Relaxed structures from a DFT study of the aqueous cleavage of the P-O bond of [P(O)(OH)2-OP(O)2(OH)]⁻ by water; 3 further explicit waters

They can include metastable forms and fragments. Learned potentials proposed many of the starting structures.

The reactants' complex (11 H, 11 O and 2 P atoms, charge -1, singlet), relaxed in B3LYP-D4 in a continuum of water:
24
pbc="F F F"
O 0.744 -1.376 -1.336
P 0.152 -0.056 -1.719
O 0.914 0.827 -2.656
O -1.326 -0.211 -2.262
O -0.157 0.795 -0.346
P 0.558 1.268 0.99
O 1.228 2.64 0.698
O 1.731 0.267 1.261
O -0.457 1.347 2.069
O -1.738 -1.127 1.946
O -2.841 -1.495 -0.552
O 2.361 2.784 -1.568
O 0.79 -2.124 1.237
H -1.924 -0.736 -1.636
H 1.424 -0.712 1.348
H -1.402 -0.213 2.104
H -2.469 -1.363 0.356
H -2.269 -1.358 2.723
H -2.814 -2.453 -0.698
H 1.739 2.718 -0.204
H 1.877 2.05 -2.044
H 3.289 2.505 -1.535
H -0.119 -1.953 1.57
H 0.709 -2.024 0.253

The products' complex (11 H, 11 O and 2 P atoms, charge -1, singlet), relaxed in B3LYP-D4 in a continuum of water:
24
pbc="F F F"
O -1.957 4.403 0.064
P -1.421 3.069 -0.279
O -0.353 3.174 -1.435
O -2.564 2.101 -0.761
O -0.711 2.383 0.953
P -1.033 -1.045 0.052
O -1.5 -1.755 1.415
O -2.199 -0.435 -0.672
O 0.054 -0.079 0.49
O -0.446 -2.19 -0.862
O 1.668 -3.375 0.101
O 2.315 -1.178 1.568
O 1.287 1.167 -1.609
H -2.386 1.092 -0.735
H 0.299 2.397 -1.529
H -0.401 1.429 0.813
H 0.36 -2.682 -0.486
H 0.956 0.635 -0.845
H -2.225 -2.393 1.303
H 2.011 -2.65 0.686
H 3.082 -0.693 1.229
H 1.527 -0.698 1.213
H 1.444 -4.104 0.699
H 2.192 1.426 -1.372

An intermediate (11 H, 11 O and 2 P atoms, charge -1, singlet), relaxed in B3LYP-D4 in a continuum of water:
24
pbc="F F F"
O -0.45 0.088 2.39
P -0.647 1.564 1.906
O -1.527 2.324 2.814
O 0.777 2.231 1.769
O -1.264 1.509 0.443
P 1.83 0.904 -1.42
O 0.372 1.128 -1.618
O 2.401 1.171 -0.072
O 2.679 0.437 -2.528
O 0.949 -2.453 -0.85
O 1.543 -1.205 1.466
O -2.978 -0.718 -0.099
O -1.149 -1.248 -2.121
H 1.404 1.825 1.102
H 0.336 -0.452 1.989
H -2.526 0.111 0.16
H 0.177 -2.054 -1.329
H 1.685 -2.419 -1.48
H 1.312 -1.676 0.618
H 2.13 -0.483 1.177
H -3.855 -0.441 -0.405
H -1.859 -1.133 -1.446
H -0.715 -0.374 -2.15
H -0.626 1.361 -0.317

A reactant or product on its own (3 H, 7 O and 2 P atoms, charge -1, singlet), relaxed in B3LYP-D4 in a continuum of water:
12
pbc="F F F"
O -0.672 -1.769 0.524
P -1.163 -0.801 -0.511
O -2.597 -0.679 -0.856
O -0.244 -1.026 -1.802
O -0.678 0.698 0.009
P 0.565 1.112 0.912
O 0.365 2.393 1.601
O 0.805 -0.121 1.853
O 1.804 1.228 -0.068
H -0.52 -0.52 -2.586
H 0.314 -0.941 1.505
H 2.019 0.427 -0.58
